Relaxed structures from a DFT study of Zn on Ga's site at the Ga core of the 90° Shockley partial in GaAs (F-43m)

They can include metastable forms and reference structures, such as a clean host or a free molecule. Learned potentials proposed many of the starting structures, and made any amorphous part.

The defect in the dipole's cell (As288Ga287Zn, charge +2, net moment 1 μB), relaxed in r2SCAN:
576
Lattice="19.6274 -19.6999 0.0151 21.968 19.6999 -0.0305 0 0 16.0337" pbc="T T T"
As 20.441 -16.824 0.014
Ga 22.729 -15.99 0.014
As 15.68 -13.535 0.012
As 22.624 -13.536 0.01
Ga 18 -12.712 0.013
Ga 24.904 -12.676 0.004
As 10.979 -10.262 0.022
As 17.967 -10.252 0.007
As 24.877 -10.233 0.001
Ga 20.286 -9.435 0.005
As 20.322 -6.976 0.001
As 27.198 -6.978 -0.003
Ga 15.696 -6.161 0
Ga 22.639 -6.151 -0.001
Ga 29.504 -6.193 0.015
Ga 8.609 -6.117 0.017
As 8.536 -3.65 0.015
As 15.821 -3.697 -0.003
As 22.76 -3.691 -0.006
As 29.562 -3.737 0.008
Ga 3.82 -2.871 0.015
As 18.504 -0.427 0.003
Ga 1.118 0.419 0.022
Ga 8.091 0.425 0.045
Ga 14.352 0.657 0.005
As 35.448 2.824 0.003
As 21.131 2.873 -0.01
Ga 23.469 3.713 -0.011
Ga 37.759 3.708 -0.011
As 30.599 6.101 0.029
As 16.687 6.181 -0.005
As 23.578 6.166 -0.006
Ga 32.938 6.949 -0.001
Ga 18.994 6.985 -0.009
Ga 25.911 6.978 0
As 12.135 9.424 -0.015
As 19.016 9.432 -0.002
As 25.949 9.44 -0.003
Ga 14.431 10.216 0.022
Ga 21.317 10.261 -0.009
Ga 28.276 10.26 0.01
As 21.282 12.717 -0.011
As 28.258 12.729 -0.006
Ga 16.691 13.468 -0.012
Ga 23.586 13.541 -0.013
As 23.482 15.997 -0.021
Ga 18.854 16.799 -0.02
As 3.469 -0.418 0.077
Ga 30.586 3.617 0.083
As 14.406 12.651 0.065
Ga 31.874 -3.012 0.213
As 32.434 -0.624 0.723
As 34.727 -0.617 1.74
Zn 11.028 0.688 1.724
As 12.195 -3.589 1.884
As 28.789 -0.473 1.943
Ga 24.321 0.431 1.926
As 10.906 3.05 1.939
As 16.988 -16.818 2.012
Ga 19.291 -15.984 2.016
As 19.171 -13.533 2.013
As 26.049 -13.506 1.995
Ga 14.47 -12.752 2.017
Ga 21.473 -12.712 2.01
As 14.464 -10.269 2.011
As 21.438 -10.258 2.006
As 28.301 -10.237 1.991
Ga 30.613 -9.497 1.999
Ga 9.813 -9.41 2.03
Ga 16.798 -9.442 2.014
Ga 23.738 -9.43 2.006
As 30.605 -7.072 2.005
As 16.837 -6.972 2.016
As 23.767 -6.979 2.001
As 9.821 -6.918 2.018
Ga 19.174 -6.159 2.006
Ga 26.07 -6.166 1.998
Ga 12.163 -6.078 1.96
As 5.037 -3.672 2.026
As 19.299 -3.697 2.009
As 26.163 -3.712 1.993
Ga 35.108 -3.035 2.006
Ga 14.615 -2.874 1.965
Ga 21.639 -2.861 1.994
Ga 28.469 -2.929 2.009
As 15.009 -0.418 2.047
As 21.961 -0.412 1.977
Ga 17.398 0.424 2.002
Ga 39.283 0.431 1.972
As 4.252 2.875 2.004
As 17.677 2.87 1.994
As 24.629 2.875 1.981
Ga 34.157 3.569 2.007
Ga 20.004 3.7 1.991
Ga 27.006 3.67 1.993
Ga 6.504 3.753 1.958
Ga 13.175 3.815 2.018
As 27.083 6.137 1.997
As 34.1 6.068 1.995
As 13.261 6.234 1.994
As 20.114 6.153 1.997
Ga 29.433 6.936 2.039
Ga 8.694 7.038 1.952
Ga 15.565 6.989 2.008
Ga 22.429 6.988 1.997
As 15.578 9.422 2.021
As 22.468 9.445 1.998
As 29.458 9.423 2.014
Ga 17.87 10.242 2.004
Ga 24.785 10.269 1.998
As 17.833 12.688 2.004
As 24.764 12.731 1.994
Ga 20.119 13.524 1.994
Ga 27.084 13.563 1.999
As 20.012 15.977 1.983
Ga 22.293 16.815 1.98
As 21.976 19.272 1.987
Ga 32.891 -6.297 2.113
Ga 7.361 -2.814 2.055
Ga 4.671 0.433 2.051
As 31.708 2.771 2.136
As 32.855 -3.868 2.238
As 7.094 -0.345 2.156
Ga 31.034 0.398 2.45
As 11.583 -0.401 3.793
As 38.085 -0.43 3.914
Ga 27.643 0.407 3.897
Ga 35.698 0.414 3.878
As 20.448 -16.824 4.018
Ga 22.734 -15.987 4.02
As 15.677 -13.547 4.015
As 22.619 -13.54 4.015
Ga 17.998 -12.721 4.014
Ga 24.906 -12.716 4.011
As 10.979 -10.273 4.027
As 17.97 -10.263 4.011
As 24.864 -10.272 4.008
Ga 27.154 -9.463 4
Ga 13.301 -9.405 4.008
Ga 20.288 -9.443 4.009
As 20.325 -6.985 4.004
As 27.155 -7.033 4.003
As 13.318 -6.914 3.991
Ga 29.466 -6.328 4.008
Ga 22.638 -6.154 4.002
Ga 8.66 -6.052 4.032
Ga 15.671 -6.12 4.013
As 29.459 -3.914 3.997
As 36.242 -3.766 4.029
As 22.756 -3.699 3.995
As 15.756 -3.644 4.014
As 8.671 -3.546 4.037
Ga 3.798 -2.883 4.019
Ga 18.142 -2.859 4.001
Ga 25.071 -2.872 3.992
Ga 11.121 -2.824 3.963
As 3.482 -0.424 4.01
As 18.452 -0.409 4.034
As 25.341 -0.42 3.964
Ga 1.148 0.424 3.993
Ga 20.83 0.425 3.99
As 28.145 2.829 4.02
As 14.262 2.891 3.983
As 21.133 2.871 3.99
As 35.419 2.855 3.995
As 7.593 3.021 4.013
Ga 16.576 3.697 4.006
Ga 23.474 3.703 3.985
Ga 37.757 3.696 3.978
Ga 9.85 3.891 3.96
As 16.67 6.146 4.01
As 23.585 6.163 3.995
As 9.828 6.298 3.971
Ga 32.939 6.934 4.008
Ga 12.134 7.034 4.001
Ga 18.977 6.967 4.002
Ga 25.919 6.982 3.998
As 19.009 9.417 4.004
As 12.13 9.457 4.006
As 25.962 9.451 3.999
Ga 14.44 10.204 4.035
Ga 21.309 10.253 4.002
Ga 28.294 10.283 4.01
As 21.275 12.708 3.998
As 28.295 12.766 4.001
Ga 16.692 13.485 4.016
Ga 23.578 13.532 3.995
As 23.467 15.987 3.987
Ga 18.857 16.819 3.979
Ga 13.913 0.457 4.074
Ga 30.569 3.608 4.131
As 30.593 6.093 4.072
As 14.424 12.63 4.076
Ga 31.669 -3.04 4.241
Ga 8.001 0.631 4.254
As 31.153 -0.637 4.769
Ga 10.389 0.643 5.597
As 28.848 -0.62 5.756
As 34.783 -0.48 5.926
Ga 39.262 0.42 5.927
As 10.92 2.996 5.946
As 16.965 -16.827 6.015
Ga 19.275 -15.997 6.019
As 19.161 -13.543 6.021
As 26.041 -13.495 6.032
Ga 14.509 -12.711 6.02
Ga 21.465 -12.722 6.021
As 21.43 -10.267 6.016
As 14.484 -10.243 6.008
As 28.3 -10.228 6.011
Ga 30.608 -9.472 6.028
Ga 9.814 -9.416 6.033
Ga 16.813 -9.429 6.011
Ga 23.729 -9.441 6.009
As 16.85 -6.966 6.001
As 23.753 -6.992 6.008
As 30.604 -7.045 6.035
As 9.822 -6.925 6.035
Ga 19.183 -6.154 6.003
Ga 26.056 -6.194 6.007
Ga 12.168 -6.088 6.021
As 5.002 -3.705 6.021
As 19.306 -3.696 5.991
As 26.124 -3.75 6.005
As 12.218 -3.599 6.024
Ga 28.424 -3.023 5.982
Ga 7.317 -2.858 6.026
Ga 21.643 -2.863 5.995
Ga 35.083 -2.943 6.016
Ga 14.62 -2.794 6.045
As 21.957 -0.414 5.987
Ga 4.505 0.434 6.037
Ga 17.293 0.425 6.048
Ga 24.286 0.441 5.979
As 4.234 2.885 6.017
As 17.686 2.865 6.005
As 24.608 2.884 5.998
Ga 20.008 3.693 5.996
Ga 26.969 3.697 5.995
Ga 34.237 3.685 6.037
Ga 6.49 3.766 6.048
Ga 13.231 3.755 6.003
As 20.117 6.15 6.004
As 34.154 6.147 6.011
As 13.25 6.191 5.996
As 27.07 6.156 6.01
Ga 8.691 7.044 5.991
Ga 15.555 6.975 6.019
Ga 22.432 6.979 6
Ga 29.416 6.963 6.048
As 15.574 9.412 6.036
As 22.467 9.436 6.004
As 29.451 9.439 6.023
Ga 17.871 10.228 6.009
Ga 24.783 10.255 6.004
As 17.843 12.672 6.008
As 24.752 12.715 6
Ga 20.121 13.532 6
Ga 27.068 13.535 6.001
As 20.013 15.989 5.988
Ga 22.297 16.825 5.989
As 21.994 19.285 5.962
Ga 32.9 -6.284 6.09
As 6.818 -0.421 6.116
As 31.908 2.822 6.15
As 32.869 -3.852 6.17
As 14.888 -0.335 6.163
Ga 32.555 0.442 6.458
As 10.147 -0.421 7.787
Ga 10.819 -2.824 7.937
As 25.495 -0.416 7.921
Ga 27.893 0.421 7.888
Ga 35.94 0.39 7.881
As 20.433 -16.827 8.027
Ga 22.717 -15.991 8.036
As 15.681 -13.537 8.028
As 22.619 -13.536 8.027
Ga 18.001 -12.714 8.027
Ga 24.896 -12.672 8.024
As 10.979 -10.264 8.041
As 17.969 -10.254 8.019
As 24.874 -10.23 8.017
Ga 13.313 -9.434 8.018
Ga 20.287 -9.435 8.019
Ga 27.172 -9.413 8.012
As 13.355 -6.96 7.998
As 20.322 -6.976 8.012
As 27.196 -6.971 8.016
Ga 22.638 -6.15 8.011
Ga 29.503 -6.192 8.032
Ga 8.593 -6.143 8.041
Ga 15.7 -6.15 8.008
As 36.234 -3.791 8.003
As 8.504 -3.682 8.05
As 15.825 -3.689 7.994
As 22.758 -3.689 8.003
As 29.562 -3.736 8.025
Ga 3.816 -2.872 8.037
Ga 18.185 -2.871 8.001
Ga 25.078 -2.856 8.001
As 18.523 -0.425 7.982
As 38.241 -0.435 7.966
Ga 1.129 0.419 8.029
Ga 20.846 0.426 7.979
As 35.449 2.824 8.02
As 7.623 2.896 8.027
As 21.136 2.873 8.001
As 28.179 2.858 7.977
As 14.361 3.007 8.012
Ga 23.47 3.711 8.002
Ga 37.762 3.707 8.005
Ga 9.855 3.813 7.979
Ga 16.644 3.765 8.01
As 30.599 6.1 8.046
As 9.831 6.237 7.98
As 16.71 6.196 8.018
As 23.578 6.164 8.009
Ga 32.937 6.947 8.017
Ga 12.131 7.005 8
Ga 19.006 7 8.01
Ga 25.909 6.974 8.015
As 12.131 9.429 8.004
As 19.024 9.444 8.016
As 25.944 9.434 8.014
Ga 14.43 10.217 8.041
Ga 28.271 10.25 8.028
Ga 21.322 10.269 8.008
As 21.284 12.723 8.006
As 28.244 12.715 8.015
Ga 16.692 13.469 8.005
Ga 23.587 13.544 8.005
As 23.48 16 7.997
Ga 18.857 16.8 7.996
As 3.489 -0.415 8.084
Ga 7.876 0.427 8.143
Ga 30.584 3.616 8.099
As 14.406 12.653 8.083
Ga 31.875 -3.012 8.23
Ga 13.869 0.628 8.258
As 32.434 -0.623 8.741
Ga 11.65 0.633 9.36
As 34.729 -0.616 9.756
As 12.247 -3.584 9.882
Ga 24.329 0.432 9.934
As 10.969 2.95 9.938
As 16.988 -16.819 10.03
Ga 19.29 -15.986 10.036
As 19.17 -13.534 10.03
As 26.038 -13.496 10.014
Ga 14.472 -12.755 10.034
Ga 21.472 -12.712 10.03
As 14.467 -10.273 10.028
As 21.436 -10.257 10.023
As 28.298 -10.234 10.008
Ga 30.609 -9.492 10.017
Ga 9.816 -9.404 10.048
Ga 16.801 -9.445 10.026
Ga 23.735 -9.427 10.023
As 30.604 -7.069 10.022
As 16.843 -6.976 10.022
As 23.764 -6.974 10.017
As 9.83 -6.911 10.037
Ga 19.178 -6.159 10.018
Ga 26.066 -6.159 10.016
Ga 12.178 -6.072 9.967
As 5.026 -3.677 10.05
As 19.306 -3.697 10.014
As 26.159 -3.705 10.009
Ga 35.109 -3.034 10.024
Ga 21.644 -2.859 10.006
Ga 28.466 -2.927 10.025
Ga 14.683 -2.82 9.978
As 28.783 -0.471 9.959
As 15.22 -0.406 10.017
As 21.977 -0.41 9.973
Ga 17.506 0.42 10.012
Ga 39.294 0.431 9.988
As 4.229 2.873 10.024
As 17.72 2.874 10.008
As 24.632 2.877 9.996
Ga 34.157 3.568 10.024
Ga 20.025 3.707 10.01
Ga 27.007 3.672 10.009
Ga 6.472 3.767 9.998
Ga 13.207 3.845 9.977
As 27.085 6.139 10.014
As 34.101 6.067 10.012
As 20.128 6.159 10.013
As 13.271 6.256 10.017
Ga 8.687 7.041 9.973
Ga 15.576 7 10.021
Ga 22.437 6.992 10.014
As 15.583 9.431 10.039
As 22.472 9.448 10.015
As 29.461 9.426 10.032
Ga 17.874 10.249 10.021
Ga 24.787 10.27 10.017
As 17.836 12.695 10.021
As 24.762 12.731 10.013
Ga 20.122 13.529 10.012
Ga 27.079 13.56 10.022
As 20.014 15.982 10.001
Ga 22.294 16.818 10
As 21.993 19.277 10.004
Ga 32.891 -6.295 10.13
Ga 7.342 -2.807 10.093
Ga 4.637 0.427 10.101
Ga 29.434 6.938 10.057
As 31.706 2.771 10.152
As 32.856 -3.867 10.255
As 7.01 -0.353 10.258
Ga 31.03 0.398 10.466
As 11.785 -0.365 11.658
Ga 11.192 -2.762 11.935
As 38.09 -0.429 11.929
Ga 27.639 0.409 11.915
Ga 35.701 0.415 11.894
Ga 9.833 3.839 11.946
As 20.442 -16.825 12.041
Ga 22.728 -15.99 12.047
As 15.677 -13.547 12.034
As 22.616 -13.541 12.036
Ga 17.999 -12.721 12.032
Ga 24.901 -12.711 12.031
As 10.981 -10.271 12.045
As 17.97 -10.261 12.029
As 24.86 -10.267 12.025
Ga 27.15 -9.457 12.015
Ga 13.304 -9.405 12.023
Ga 20.287 -9.441 12.027
As 20.324 -6.982 12.022
As 27.152 -7.028 12.019
As 13.327 -6.915 12.001
Ga 29.464 -6.326 12.026
Ga 22.636 -6.151 12.021
Ga 15.684 -6.136 12.022
Ga 8.676 -6.015 12.045
As 29.457 -3.912 12.014
As 36.242 -3.765 12.047
As 15.79 -3.668 12.016
As 22.754 -3.694 12.013
Ga 3.793 -2.878 12.044
Ga 18.171 -2.866 12.018
Ga 25.069 -2.867 12.011
As 18.564 -0.423 12.031
As 25.336 -0.415 11.984
Ga 1.147 0.423 12.03
Ga 14.072 0.425 11.977
Ga 20.902 0.426 12.012
As 28.144 2.83 12.038
As 14.294 2.885 11.954
As 21.152 2.877 12.011
As 35.42 2.856 12.012
As 7.569 2.997 12.013
Ga 16.59 3.702 11.999
Ga 23.487 3.71 12.007
Ga 37.758 3.696 11.997
As 16.683 6.15 12.02
As 23.594 6.169 12.013
As 9.836 6.262 11.961
Ga 32.939 6.935 12.025
Ga 12.127 7.039 12.011
Ga 18.985 6.972 12.015
Ga 25.926 6.989 12.016
As 19.013 9.421 12.019
As 12.126 9.46 12.023
As 25.969 9.458 12.017
Ga 21.312 10.256 12.019
Ga 28.301 10.295 12.027
As 21.276 12.71 12.016
As 28.309 12.781 12.018
Ga 16.691 13.486 12.033
Ga 23.578 13.533 12.015
As 23.465 15.988 12.007
Ga 18.857 16.819 11.997
As 8.708 -3.502 12.051
As 3.473 -0.42 12.069
Ga 30.568 3.609 12.148
As 30.594 6.094 12.089
Ga 14.438 10.205 12.05
As 14.424 12.631 12.093
Ga 31.667 -3.039 12.257
Ga 8.081 0.612 12.314
As 31.15 -0.636 12.785
Ga 10.339 0.65 13.311
As 28.846 -0.619 13.774
As 34.783 -0.48 13.941
Ga 39.256 0.42 13.948
As 10.914 2.969 13.928
Ga 13.19 3.75 13.92
As 16.964 -16.826 14.036
Ga 19.274 -15.995 14.042
As 19.16 -13.541 14.041
As 26.043 -13.494 14.046
Ga 14.508 -12.708 14.038
Ga 21.466 -12.72 14.04
As 21.428 -10.265 14.035
As 14.483 -10.24 14.026
As 28.302 -10.234 14.016
Ga 30.607 -9.471 14.045
Ga 9.816 -9.406 14.048
Ga 16.814 -9.431 14.031
Ga 23.728 -9.44 14.029
As 16.85 -6.969 14.023
As 23.752 -6.99 14.027
As 9.83 -6.912 14.045
Ga 19.184 -6.157 14.026
Ga 26.054 -6.193 14.026
Ga 12.175 -6.076 14.023
As 5.016 -3.698 14.035
As 19.311 -3.698 14.02
As 26.122 -3.749 14.023
As 12.229 -3.586 14.023
Ga 28.423 -3.023 13.999
Ga 14.643 -2.876 14.047
Ga 21.649 -2.862 14.021
Ga 35.082 -2.942 14.033
Ga 7.325 -2.821 14.037
As 15.063 -0.423 14.028
As 21.971 -0.413 14.031
Ga 17.44 0.427 14.024
Ga 24.296 0.443 14.013
As 4.243 2.881 14.038
As 17.692 2.874 14.012
As 24.613 2.886 14.021
Ga 20.018 3.701 14.014
Ga 26.973 3.7 14.015
Ga 6.498 3.768 14.038
As 34.155 6.147 14.028
As 13.252 6.186 13.999
As 20.121 6.154 14.019
As 27.074 6.16 14.028
Ga 8.695 7.037 13.976
Ga 15.553 6.973 14.019
Ga 22.436 6.983 14.017
As 22.47 9.439 14.021
As 29.456 9.445 14.039
Ga 17.87 10.226 14.024
Ga 24.786 10.259 14.02
As 17.842 12.67 14.025
As 24.758 12.719 14.016
Ga 20.12 13.53 14.018
Ga 27.074 13.545 14.015
As 20.011 15.988 14.007
Ga 22.293 16.824 14.009
As 21.983 19.284 13.988
As 30.603 -7.044 14.053
Ga 32.899 -6.284 14.106
Ga 4.529 0.427 14.099
Ga 34.237 3.686 14.054
Ga 29.419 6.968 14.065
As 15.574 9.41 14.051
As 32.868 -3.852 14.186
As 6.832 -0.401 14.158
As 31.908 2.823 14.166
Ga 32.554 0.443 14.473
As 10.511 -0.323 15.658
Ga 10.847 -2.755 15.939
Ga 27.896 0.42 15.91
Ga 35.935 0.39 15.898
Ga 9.85 3.842 15.945
Ga 13.31 -9.426 16.036
Ga 27.176 -9.422 16.023
As 13.346 -6.949 16.016
As 36.232 -3.792 16.02
Ga 18.184 -2.878 16.029
Ga 25.08 -2.858 16.023
As 25.499 -0.417 15.951
As 38.233 -0.437 15.985
Ga 20.841 0.426 16.022
As 7.645 2.884 16.014
As 28.182 2.858 15.996
As 14.269 3.038 16.003
Ga 16.622 3.746 16.017
As 9.831 6.258 15.976
Ga 12.134 6.999 16.005
